Relaxed structures from a DFT study of N on O's site in amorphous InGaZnO4

They can include metastable forms and reference structures, such as a clean host or a free molecule. Learned potentials proposed many of the starting structures, and made any amorphous part.

A periodic cell (Ga24In24NO95Zn24, charge +1), relaxed in r2SCAN:
168
Lattice="12.9318 0 0 0 12.9318 0 0 0 12.9318" pbc="T T T"
O 10.477 7.837 0.045
O 11.129 1.661 0.06
O 4.654 8.62 0.09
In 7.736 3.458 0.172
Zn 2.777 8.955 0.24
In 6.375 7.15 0.335
Zn 11.111 6.078 0.38
O 0.12 6.335 0.438
O 1.686 11.898 0.447
O 7.918 1.355 0.51
O 2.503 1.631 0.586
Ga 3.33 5.479 0.686
O 7.734 5.525 0.678
O 4.94 0.857 0.79
Ga 1.377 3.054 0.801
O 1.145 9.194 1.094
Ga 0.275 10.864 1.062
In 5.615 10.154 1.191
O 4.912 5.958 1.39
In 10.999 3.262 1.512
Ga 8.697 11.553 1.545
Ga 0.563 7.573 1.718
Zn 2.803 12.828 1.672
O 2.282 4.349 1.751
Zn 10.409 8.6 1.793
O 0.016 2.672 1.943
O 6.867 11.77 1.933
O 8.929 3.336 2.001
O 6.769 8.577 1.96
O 10.817 5.335 2.212
O 9.535 10.167 2.41
O 4.094 11.23 2.358
In 8.716 5.458 2.509
O 1.986 6.726 2.532
O 9.672 12.848 2.458
In 8.441 1.47 2.801
O 12.628 11.074 2.788
In 5.334 0.091 2.896
O 12.162 8.123 2.878
Zn 5.412 5.495 3.096
O 9.357 7.422 3.134
O 6.461 1.801 3.191
Ga 1.501 4.985 3.33
O 3.133 0.712 3.355
Zn 10.872 11.633 3.458
In 7.984 8.948 3.585
Ga 0.003 2.338 3.791
O 11.132 2.713 3.832
O 7.144 5.057 3.84
Zn 3.291 2.558 3.884
O 2.377 9.113 3.918
Zn 0.375 9.634 3.871
In 11.145 6.541 3.973
Ga 2.899 7.394 4.006
Ga 3.668 10.473 4.02
O 4.604 3.889 4.063
O 1.537 3.292 4.152
O 12.834 5.362 4.261
O 4.647 6.903 4.366
O 5.239 9.674 4.5
O 0.297 0.721 4.595
In 6.47 3.122 4.799
Ga 2.036 0.243 4.946
O 2.351 5.814 4.923
O 5.445 12.488 4.936
O 8.536 2.247 4.992
O 9.509 5.176 4.97
O 8.289 10.346 5.008
Ga 10.044 3.34 5.142
O 2.709 11.492 5.221
O 10.72 11.965 5.344
O 7.203 7.594 5.36
Zn 4.246 5.213 5.507
Zn 6.575 11.053 5.533
Ga 7.659 5.77 5.59
Ga 5.398 8.203 5.609
O 3.076 1.552 5.811
O 0.207 9.623 5.771
Ga 0.759 5.403 5.924
O 11.46 7.023 6.002
Zn 12.142 12.873 6.186
O 6.187 4.786 6.28
Ga 9.462 11.075 6.397
In 4.77 0.52 6.621
Zn 8.088 1.226 6.634
O 6.246 2.075 6.67
Ga 12.685 8.188 6.743
Zn 1.546 10.729 6.65
O 0.57 3.799 6.764
O 7.85 12.211 6.785
O 10.492 3.518 6.896
O 4.217 7.826 7.01
O 6.229 9.607 6.967
O 1.007 12.613 6.975
In 10.381 5.634 7.146
O 1.023 6.776 7.142
O 9.747 9.314 7.121
O 3.502 4.58 7.17
In 2.342 2.81 7.298
O 8.417 6.175 7.325
In 7.963 8.39 7.293
Zn 2.965 6.529 7.715
In 5.343 3.682 7.986
In 4.462 9.787 8.046
O 11.717 1.05 8.056
O 10.241 11.597 8.117
O 2.421 9.918 8.15
O 5.058 12.066 8.235
O 4.113 1.774 8.29
In 12.112 3.219 8.274
O 12.436 8.587 8.514
O 8.519 1.135 8.641
O 11.639 5.298 8.707
Zn 10.776 9.775 8.759
In 7.13 12.26 8.778
In 0.596 0.212 8.94
Ga 10.21 0.311 8.904
O 1.233 2.369 9.032
Zn 12.917 6.631 9.112
O 7.416 7.769 9.185
Zn 7.77 5.856 9.289
O 6.784 4.133 9.509
O 2.583 6.734 9.65
O 4.156 4.226 9.687
Ga 4.39 0.656 9.77
In 1.13 9.521 9.761
O 0.033 11.282 9.759
O 7.659 10.684 9.933
Zn 7.544 2.302 9.977
O 5.063 9.237 10.002
N 1.509 5.753 10.129
O 11.252 2.985 10.185
O 6.247 0.682 10.349
O 3.137 12.272 10.303
Ga 6.893 9.067 10.376
In 2.314 3.693 10.531
O 9.295 5.846 10.508
O 10.177 9.332 10.579
O 10.217 12.772 10.71
Ga 10.056 4.237 10.942
Ga 5.38 4.505 10.989
In 4.009 7.638 11.017
O 0.148 8.069 11.027
O 0.163 0.712 11.062
O 3.52 1.778 11.084
Zn 4.088 10.738 11.103
Zn 9.218 10.924 11.105
O 2.671 9.399 11.218
O 8.746 2.944 11.33
Zn 11.95 11.992 11.29
O 5.554 6.28 11.403
Zn 9.229 7.623 11.37
Ga 12.172 2.298 11.627
In 2.069 0.332 11.835
Ga 1 6.617 11.781
Zn 11.634 9.017 11.874
O 0.743 3.332 12.02
O 7.528 8.412 11.961
O 5.901 3.163 12.164
Zn 9.516 0.86 12.33
O 5.464 11.222 12.308
O 3.509 4.091 12.385
O 10.883 4.368 12.574
O 2.664 6.879 12.589
In 6.555 12.928 12.59
O 11.894 10.753 12.732
O 8.581 11.845 12.664
Ga 4.255 2.328 12.764

A periodic cell (Ga24In24NO95Zn24, charge +1), relaxed in HSE06:
168
Lattice="12.9318 0 0 0 12.9318 0 0 0 12.9318" pbc="T T T"
O 11.117 1.681 0.046
O 10.484 7.843 0.046
O 4.663 8.625 0.096
In 7.724 3.462 0.168
Zn 2.779 8.962 0.225
In 6.364 7.149 0.337
Zn 11.13 6.087 0.4
O 0.126 6.376 0.423
O 1.707 11.92 0.448
O 7.894 1.363 0.506
O 2.493 1.652 0.566
Ga 3.331 5.483 0.678
O 7.709 5.516 0.703
O 4.908 0.853 0.799
Ga 1.368 3.067 0.792
O 1.163 9.211 1.112
Ga 0.302 10.885 1.067
In 5.62 10.15 1.201
O 4.902 5.967 1.397
In 10.992 3.27 1.502
Ga 8.685 11.558 1.552
Zn 2.901 12.856 1.617
O 2.258 4.371 1.734
Ga 0.571 7.593 1.718
Zn 10.409 8.601 1.799
O 0.002 2.681 1.927
O 6.86 11.775 1.935
O 8.928 3.332 1.987
O 6.775 8.585 1.962
O 10.807 5.334 2.223
O 9.521 10.169 2.402
O 4.118 11.223 2.374
In 8.716 5.454 2.511
O 1.969 6.729 2.545
O 9.651 12.857 2.46
In 8.438 1.484 2.795
O 12.627 11.073 2.783
In 5.352 0.069 2.938
O 12.16 8.117 2.873
Zn 5.416 5.489 3.098
O 9.355 7.416 3.137
O 6.471 1.772 3.22
O 3.165 0.721 3.343
Ga 1.488 4.99 3.324
Zn 10.866 11.636 3.445
In 7.993 8.941 3.582
Ga 12.928 2.329 3.769
O 11.132 2.712 3.826
O 7.153 5.046 3.84
Zn 3.286 2.567 3.892
O 2.383 9.097 3.917
Zn 0.381 9.64 3.873
In 11.148 6.544 3.971
Ga 2.899 7.381 4.009
Ga 3.659 10.461 4.023
O 1.526 3.29 4.123
O 4.622 3.876 4.065
O 12.835 5.371 4.273
O 4.642 6.892 4.372
O 5.217 9.665 4.525
O 0.312 0.722 4.579
In 6.477 3.117 4.803
Ga 2.055 0.249 4.893
O 2.356 5.796 4.915
O 8.538 2.249 4.995
O 9.51 5.173 4.964
O 8.278 10.329 5.005
O 5.437 12.474 4.965
Ga 10.045 3.341 5.133
O 2.677 11.492 5.191
O 10.711 11.95 5.336
O 7.196 7.58 5.366
Zn 4.254 5.197 5.505
Ga 7.662 5.76 5.59
Ga 5.394 8.19 5.614
Zn 6.568 11.03 5.556
O 3.065 1.535 5.821
O 0.224 9.611 5.772
Ga 0.778 5.378 5.922
O 11.439 7.048 5.989
Zn 12.148 12.847 6.165
O 6.199 4.767 6.28
Ga 9.457 11.066 6.397
In 4.764 0.518 6.632
Zn 8.07 1.209 6.632
O 6.234 2.069 6.662
Ga 12.689 8.18 6.736
Zn 1.547 10.742 6.657
O 0.588 3.785 6.77
O 7.856 12.193 6.802
O 10.514 3.533 6.875
O 4.218 7.812 7.014
O 6.223 9.58 6.978
O 0.973 12.603 7
In 10.391 5.638 7.119
O 1.021 6.763 7.125
O 9.714 9.316 7.133
O 3.507 4.559 7.166
In 2.346 2.794 7.309
O 8.433 6.165 7.315
In 7.954 8.371 7.285
Zn 2.963 6.518 7.719
In 5.338 3.676 7.985
O 11.691 1.075 8.08
In 4.465 9.762 8.051
O 10.273 11.594 8.102
O 2.436 9.921 8.152
O 5.065 12.055 8.217
O 4.12 1.766 8.292
In 12.106 3.232 8.269
O 12.453 8.592 8.504
O 8.505 1.112 8.649
O 11.653 5.308 8.665
Zn 10.767 9.758 8.755
In 7.11 12.252 8.784
In 0.55 0.235 8.935
Ga 10.197 0.294 8.902
O 1.231 2.373 9.03
Zn 0.002 6.628 9.095
O 7.413 7.759 9.17
Zn 7.786 5.845 9.282
O 6.767 4.127 9.502
O 4.146 4.203 9.686
O 2.601 6.706 9.662
Ga 4.391 0.675 9.788
In 1.143 9.544 9.757
O 0.078 11.307 9.784
O 7.642 10.683 9.935
Zn 7.542 2.298 9.98
O 5.07 9.223 9.999
N 1.528 5.775 10.136
O 11.262 3.027 10.189
O 3.181 12.28 10.344
O 6.238 0.679 10.358
Ga 6.899 9.05 10.363
In 2.3 3.711 10.534
O 9.303 5.846 10.507
O 10.176 9.343 10.585
O 10.217 12.763 10.708
Ga 10.05 4.243 10.961
Ga 5.361 4.502 10.986
In 4.012 7.641 11.023
O 0.167 8.106 11.023
O 0.166 0.731 11.062
O 3.502 1.791 11.083
Zn 4.117 10.733 11.108
Zn 9.201 10.935 11.101
O 2.688 9.393 11.204
O 8.731 2.965 11.334
Zn 11.958 12.003 11.294
O 5.529 6.271 11.413
Zn 9.237 7.626 11.378
Ga 12.17 2.311 11.619
In 2.062 0.338 11.824
Ga 1.009 6.654 11.773
O 7.516 8.384 11.947
Zn 11.636 9.033 11.878
O 0.736 3.344 12.015
O 5.884 3.176 12.178
O 5.477 11.221 12.337
Zn 9.513 0.841 12.352
O 3.5 4.098 12.381
O 10.871 4.383 12.589
O 2.668 6.89 12.591
In 6.538 12.929 12.62
O 11.925 10.766 12.737
O 8.579 11.858 12.676
Ga 4.239 2.333 12.755

A periodic cell (Ga24In24NO95Zn24, net moment 1 μB), relaxed in r2SCAN:
168
Lattice="12.9318 0 0 0 12.9318 0 0 0 12.9318" pbc="T T T"
O 11.129 1.65 0.077
In 7.777 3.5 0.139
O 10.5 7.863 0.057
O 4.622 8.616 0.161
Zn 2.744 9.035 0.23
Zn 11.085 6.093 0.402
In 6.385 7.169 0.351
O 7.956 1.385 0.5
O 0.099 6.321 0.452
O 1.622 11.938 0.481
O 2.56 1.601 0.61
Ga 3.309 5.493 0.667
O 7.769 5.564 0.687
O 5.023 0.93 0.822
Ga 1.393 2.988 0.84
O 1.114 9.207 1.101
Ga 0.23 10.869 1.063
In 5.608 10.193 1.159
O 4.929 5.893 1.335
In 11.01 3.27 1.504
Ga 8.684 11.558 1.574
O 2.29 4.323 1.739
Ga 0.552 7.575 1.702
Zn 2.72 12.822 1.741
Zn 10.413 8.622 1.806
O 6.806 8.634 1.921
O 6.857 11.792 1.944
O 0.015 2.645 1.967
O 8.935 3.352 1.995
O 10.82 5.335 2.228
O 4.075 11.269 2.326
In 8.717 5.462 2.531
O 1.998 6.709 2.454
O 9.528 10.181 2.454
O 9.656 12.861 2.48
In 8.416 1.493 2.785
O 12.601 11.072 2.796
In 5.309 0.109 2.914
O 12.164 8.121 2.88
Zn 5.388 5.4 3.05
O 9.361 7.433 3.136
O 6.446 1.807 3.231
Ga 1.509 4.983 3.302
O 3.115 0.741 3.381
Zn 10.866 11.655 3.483
In 7.98 8.963 3.586
Ga 12.92 2.35 3.819
O 11.124 2.735 3.832
O 7.136 5.031 3.84
Zn 3.292 2.575 3.949
Ga 2.922 7.381 3.92
O 2.38 9.092 3.851
Zn 0.387 9.631 3.862
In 11.15 6.545 3.98
Ga 3.65 10.467 3.967
O 4.589 3.912 4.139
O 4.686 6.929 4.147
O 1.526 3.305 4.17
O 12.852 5.375 4.252
O 5.241 9.694 4.426
O 0.261 0.732 4.614
In 6.461 3.139 4.831
O 2.376 5.819 4.862
Ga 1.999 0.241 4.979
O 8.533 2.232 4.998
O 9.496 5.168 4.972
O 5.406 12.487 4.971
Ga 10.03 3.33 5.149
O 8.201 10.287 5.104
O 2.604 11.46 5.091
O 7.212 7.584 5.3
O 10.69 11.951 5.369
Ga 5.4 8.174 5.467
Zn 4.281 5.389 5.562
Ga 7.657 5.771 5.587
Zn 6.475 11.013 5.624
O 3.068 1.525 5.841
O 0.232 9.56 5.761
Ga 0.82 5.344 5.894
O 11.416 7.032 6.002
Zn 12.112 12.871 6.224
O 6.169 4.83 6.297
Ga 9.428 11.067 6.435
Zn 8.089 1.211 6.65
Zn 1.565 10.712 6.598
In 4.81 0.591 6.651
O 6.282 2.122 6.699
O 4.211 7.424 6.713
Ga 12.707 8.127 6.735
O 0.558 3.759 6.761
O 7.823 12.189 6.827
O 10.49 3.5 6.899
O 1.018 12.603 6.933
O 6.021 9.461 6.97
O 3.447 4.551 7.139
In 10.363 5.625 7.146
O 1.004 6.682 7.154
O 9.695 9.313 7.172
In 2.322 2.776 7.319
O 8.402 6.192 7.321
In 7.892 8.41 7.258
Zn 2.909 6.279 7.925
In 5.306 3.76 8.009
O 11.758 1.018 8.072
In 4.266 9.028 8.119
O 2.491 10.054 8.098
O 10.277 11.592 8.12
O 4.111 1.94 8.322
In 12.113 3.191 8.286
O 5.142 12.388 8.363
O 12.454 8.52 8.503
O 8.557 1.149 8.656
O 11.575 5.261 8.732
Zn 10.82 9.755 8.755
In 0.68 0.116 8.941
Ga 10.241 0.3 8.919
In 7.165 12.315 8.855
O 1.232 2.3 9.046
Zn 12.917 6.576 9.096
O 7.326 7.781 9.152
Zn 7.755 5.887 9.306
O 2.969 7.584 9.292
O 6.732 4.173 9.526
Ga 4.44 0.705 9.732
O 4.061 4.451 9.694
In 1.271 9.399 9.692
O 0.081 11.17 9.705
O 7.731 10.704 9.938
Zn 7.537 2.347 9.993
O 5.116 9.345 10.041
O 11.279 2.957 10.205
N 1.152 5.43 10.236
O 3.077 12.371 10.234
Ga 6.924 9.105 10.368
O 6.307 0.762 10.452
O 9.297 5.872 10.509
In 2.305 3.606 10.556
O 10.217 9.317 10.581
O 10.259 12.748 10.724
Ga 10.104 4.264 10.918
Ga 5.313 4.576 11.021
O 0.216 8.037 11.017
Zn 4.106 10.848 10.977
O 0.176 0.624 11.051
O 3.583 1.804 11.097
In 4.034 7.736 11.07
Zn 9.268 10.907 11.136
Zn 12 11.885 11.221
O 8.765 3.008 11.296
O 2.68 9.558 11.288
O 5.565 6.34 11.426
Zn 9.249 7.637 11.392
Ga 12.181 2.196 11.617
Ga 0.96 6.528 11.772
Zn 11.7 8.981 11.845
In 2.095 0.342 11.851
O 7.548 8.436 11.955
O 0.762 3.17 12.062
O 5.915 3.242 12.17
O 5.434 11.285 12.294
Zn 9.547 0.796 12.368
O 3.51 4.09 12.377
O 2.643 6.852 12.508
In 6.571 0.036 12.589
O 10.87 4.392 12.581
O 11.861 10.727 12.728
O 8.599 11.837 12.688
Ga 4.305 2.353 12.783

A periodic cell (Ga24In24NO95Zn24, net moment 1 μB), relaxed in HSE06:
168
Lattice="12.9318 0 0 0 12.9318 0 0 0 12.9318" pbc="T T T"
O 11.115 1.671 0.062
In 7.754 3.494 0.147
O 10.507 7.863 0.056
O 4.639 8.614 0.164
Zn 2.755 9.022 0.219
Zn 11.109 6.098 0.422
O 0.107 6.37 0.441
In 6.377 7.162 0.352
O 7.925 1.385 0.505
O 1.661 11.958 0.474
O 2.54 1.63 0.574
Ga 3.313 5.491 0.655
O 7.74 5.545 0.713
O 4.962 0.894 0.82
Ga 1.373 3.005 0.827
O 1.144 9.224 1.125
Ga 0.274 10.893 1.067
In 5.622 10.176 1.18
O 4.919 5.9 1.343
In 10.998 3.273 1.498
Ga 8.675 11.562 1.584
O 2.259 4.348 1.715
Ga 0.563 7.599 1.709
Zn 2.865 12.854 1.655
Zn 10.413 8.621 1.807
O 6.81 8.625 1.935
O 12.929 2.653 1.95
O 8.933 3.344 1.987
O 6.857 11.784 1.966
O 10.809 5.332 2.239
O 4.106 11.254 2.347
O 9.52 10.181 2.447
In 8.717 5.457 2.533
O 1.983 6.715 2.477
O 9.64 12.87 2.481
In 8.416 1.501 2.785
O 12.604 11.073 2.788
O 12.162 8.119 2.877
In 5.339 0.076 2.963
Zn 5.394 5.407 3.055
O 9.361 7.425 3.137
O 6.455 1.779 3.249
Ga 1.499 4.99 3.296
O 3.156 0.748 3.359
Zn 10.862 11.653 3.466
In 7.993 8.955 3.587
Ga 12.915 2.342 3.796
O 11.124 2.732 3.832
O 7.145 5.023 3.841
Zn 3.289 2.584 3.947
Ga 2.919 7.371 3.936
O 2.382 9.08 3.868
Zn 0.389 9.643 3.867
In 11.154 6.549 3.974
Ga 3.64 10.456 3.977
O 1.518 3.301 4.133
O 4.606 3.902 4.133
O 4.679 6.92 4.16
O 12.851 5.38 4.258
O 5.22 9.687 4.456
O 0.284 0.732 4.592
In 6.466 3.137 4.827
Ga 2.027 0.249 4.905
O 2.375 5.801 4.861
O 8.532 2.236 4.997
O 9.495 5.167 4.968
O 5.404 12.475 5.004
Ga 10.028 3.333 5.141
O 8.193 10.281 5.091
O 2.587 11.467 5.078
O 7.209 7.574 5.308
O 10.68 11.938 5.356
Ga 5.399 8.164 5.475
Zn 4.284 5.366 5.559
Ga 7.656 5.764 5.588
Zn 6.469 10.988 5.646
O 3.055 1.512 5.842
O 0.241 9.563 5.764
Ga 0.822 5.333 5.892
O 11.407 7.053 5.986
Zn 12.118 12.845 6.191
O 6.177 4.814 6.297
Ga 9.422 11.061 6.429
Zn 8.065 1.197 6.644
Zn 1.566 10.734 6.612
In 4.8 0.6 6.655
O 6.269 2.119 6.681
O 4.209 7.421 6.713
Ga 12.709 8.131 6.727
O 0.57 3.754 6.762
O 7.83 12.174 6.841
O 10.5 3.52 6.881
O 6.019 9.431 6.988
O 0.976 12.597 6.959
O 3.451 4.533 7.138
In 10.367 5.636 7.118
O 1 6.684 7.135
O 9.658 9.317 7.178
In 2.321 2.764 7.319
O 8.412 6.184 7.314
In 7.882 8.388 7.261
Zn 2.909 6.284 7.9
In 5.296 3.755 8.009
O 11.715 1.049 8.084
In 4.262 9.005 8.129
O 2.496 10.025 8.093
O 10.299 11.589 8.105
O 4.111 1.936 8.317
In 12.099 3.216 8.278
O 5.156 12.413 8.355
O 12.462 8.539 8.492
O 8.536 1.127 8.665
O 11.592 5.282 8.679
Zn 10.8 9.737 8.749
In 0.595 0.157 8.925
Ga 10.22 0.285 8.917
In 7.155 12.307 8.858
O 1.22 2.308 9.034
Zn 12.921 6.593 9.082
O 7.349 7.771 9.155
Zn 7.766 5.87 9.305
O 3.003 7.564 9.292
O 6.715 4.161 9.519
Ga 4.448 0.708 9.74
O 4.053 4.428 9.692
In 1.28 9.435 9.7
O 0.126 11.209 9.736
O 7.716 10.706 9.944
Zn 7.528 2.342 10.005
O 5.129 9.321 10.038
O 11.28 3.005 10.206
N 1.147 5.441 10.248
O 3.161 12.357 10.304
Ga 6.933 9.091 10.365
O 6.298 0.753 10.471
O 9.306 5.868 10.508
In 2.291 3.616 10.552
O 10.217 9.329 10.588
O 10.258 12.74 10.721
Ga 10.087 4.266 10.947
O 0.174 0.655 11.049
Ga 5.287 4.563 11.027
O 0.23 8.067 11.005
Zn 4.149 10.82 11.012
O 3.555 1.822 11.078
In 4.044 7.727 11.068
Zn 9.252 10.918 11.135
Zn 12.008 11.904 11.233
O 8.743 3.023 11.312
O 2.703 9.537 11.28
O 5.547 6.322 11.44
Zn 9.257 7.638 11.395
Ga 12.172 2.223 11.61
In 2.086 0.342 11.826
Ga 0.97 6.566 11.766
O 7.541 8.407 11.95
Zn 11.702 8.995 11.85
O 0.747 3.199 12.053
O 5.896 3.236 12.186
O 5.481 11.256 12.328
Zn 9.543 0.777 12.394
O 3.512 4.098 12.366
O 2.651 6.859 12.51
In 6.55 0.035 12.61
O 10.86 4.401 12.6
O 11.909 10.736 12.731
O 8.604 11.849 12.704
Ga 4.28 2.344 12.765

A periodic cell (Ga24In24NO95Zn24, charge -1), relaxed in r2SCAN:
168
Lattice="12.9318 0 0 0 12.9318 0 0 0 12.9318" pbc="T T T"
O 10.541 7.829 0.023
O 11.106 1.623 0.118
In 7.788 3.525 0.14
O 4.609 8.631 0.182
Zn 2.718 9.03 0.196
O 0.143 6.279 0.329
Zn 11.13 6.056 0.379
In 6.381 7.171 0.387
O 7.944 1.407 0.5
O 1.584 11.919 0.505
O 2.542 1.559 0.643
Ga 3.288 5.486 0.704
O 7.786 5.582 0.7
O 5.048 0.984 0.839
Ga 1.423 2.988 0.891
Ga 0.192 10.831 1.038
O 1.09 9.18 1.066
In 5.579 10.224 1.163
O 4.94 5.839 1.332
In 11.012 3.254 1.528
Ga 0.544 7.522 1.607
Ga 8.661 11.575 1.579
O 2.296 4.314 1.836
Zn 10.424 8.621 1.752
Zn 2.614 12.824 1.807
O 6.814 8.678 1.901
O 6.831 11.829 1.929
O 0.023 2.634 2.002
O 8.931 3.358 2.009
O 10.846 5.33 2.227
O 4.038 11.319 2.314
O 9.545 10.187 2.404
O 1.952 6.702 2.471
O 9.616 12.872 2.504
In 8.721 5.457 2.553
In 8.373 1.508 2.791
O 12.171 8.093 2.806
O 12.567 11.055 2.769
In 5.264 0.158 2.907
Zn 5.3 5.39 3.101
O 9.372 7.441 3.089
O 6.408 1.856 3.236
O 3.071 0.766 3.42
Ga 1.49 4.996 3.379
Zn 10.854 11.665 3.48
In 8.018 8.986 3.554
Ga 12.91 2.347 3.848
O 11.111 2.729 3.836
O 7.1 5.045 3.84
O 2.366 9.125 3.815
Zn 0.362 9.594 3.815
Ga 2.906 7.41 3.906
Ga 3.634 10.494 3.947
Zn 3.261 2.6 4.011
In 11.159 6.563 3.964
O 4.682 7.025 4.005
O 1.489 3.318 4.251
O 4.527 3.959 4.252
O 5.268 9.776 4.345
O 12.849 5.414 4.35
O 0.241 0.726 4.639
In 6.414 3.177 4.847
O 9.469 5.163 4.941
O 2.384 5.866 4.901
Ga 1.969 0.231 5.048
O 8.506 2.246 5.002
O 8.206 10.373 5.022
O 5.418 12.548 4.965
Ga 10.011 3.334 5.143
O 2.628 11.464 5.12
O 7.243 7.616 5.242
Ga 5.434 8.23 5.333
O 10.675 11.976 5.361
Ga 7.633 5.791 5.572
Zn 6.471 11.048 5.592
O 0.19 9.564 5.713
Zn 4.225 5.569 5.77
O 3.049 1.518 5.887
Ga 0.869 5.398 5.983
O 11.223 7.167 5.965
O 6.152 4.864 6.323
Zn 12.091 12.867 6.255
Ga 9.397 11.103 6.411
O 4.308 7.443 6.547
Zn 8.076 1.23 6.648
Zn 1.555 10.656 6.578
In 4.807 0.595 6.667
O 6.271 2.144 6.713
Ga 12.582 8.172 6.725
O 0.574 3.804 6.842
O 7.805 12.215 6.823
O 10.511 3.521 6.878
O 6.028 9.507 6.925
O 1.007 12.563 6.928
In 10.359 5.646 7.106
O 0.797 6.744 7.19
In 7.848 8.419 7.239
O 9.616 9.373 7.17
O 3.407 4.573 7.272
O 8.387 6.211 7.301
In 2.318 2.778 7.359
In 5.307 3.753 8.008
O 11.764 1.035 8.078
In 4.276 8.9 8.056
O 2.502 9.979 8.059
O 10.272 11.631 8.101
O 4.12 1.944 8.345
In 12.111 3.222 8.327
O 5.145 12.408 8.383
O 12.367 8.626 8.484
O 8.554 1.161 8.654
Zn 10.763 9.791 8.745
O 11.439 5.26 8.786
Zn 2.772 5.768 8.793
In 0.702 0.11 8.947
Ga 10.246 0.325 8.927
In 7.165 12.316 8.857
O 1.237 2.234 9.067
Zn 12.879 6.512 9.088
O 7.3 7.792 9.139
Zn 7.782 5.911 9.278
O 3.162 7.555 9.27
O 6.744 4.188 9.517
In 1.255 9.384 9.638
O 0.114 11.184 9.718
Ga 4.434 0.715 9.752
O 4.078 4.401 9.768
Zn 7.541 2.342 9.988
O 5.13 9.388 10.007
O 7.746 10.723 9.952
N 1.266 5.362 10.088
O 11.266 2.926 10.229
O 3.05 12.386 10.218
Ga 6.925 9.123 10.36
O 6.305 0.776 10.463
In 2.23 3.543 10.642
O 9.247 5.87 10.556
O 10.2 9.314 10.582
O 10.256 12.755 10.729
Ga 10.104 4.27 10.901
O 0.243 7.949 10.912
Zn 4.097 10.854 10.915
Ga 5.408 4.606 10.995
O 0.167 0.614 11.085
O 3.575 1.787 11.133
In 4.08 7.786 11.097
Zn 9.276 10.903 11.165
Zn 11.998 11.874 11.213
O 8.754 3.011 11.288
O 2.664 9.564 11.259
O 5.593 6.358 11.442
Zn 9.229 7.637 11.42
Ga 1.053 6.42 11.622
Ga 12.158 2.169 11.657
Zn 11.737 8.909 11.761
In 2.088 0.311 11.878
O 7.531 8.45 11.956
O 0.714 3.144 12.143
O 5.897 3.294 12.197
O 5.377 11.32 12.295
Zn 9.525 0.807 12.366
O 3.392 4.028 12.473
O 2.666 6.844 12.51
In 6.554 0.048 12.598
O 10.812 4.357 12.596
O 11.854 10.66 12.676
O 8.584 11.852 12.692
Ga 4.294 2.373 12.807
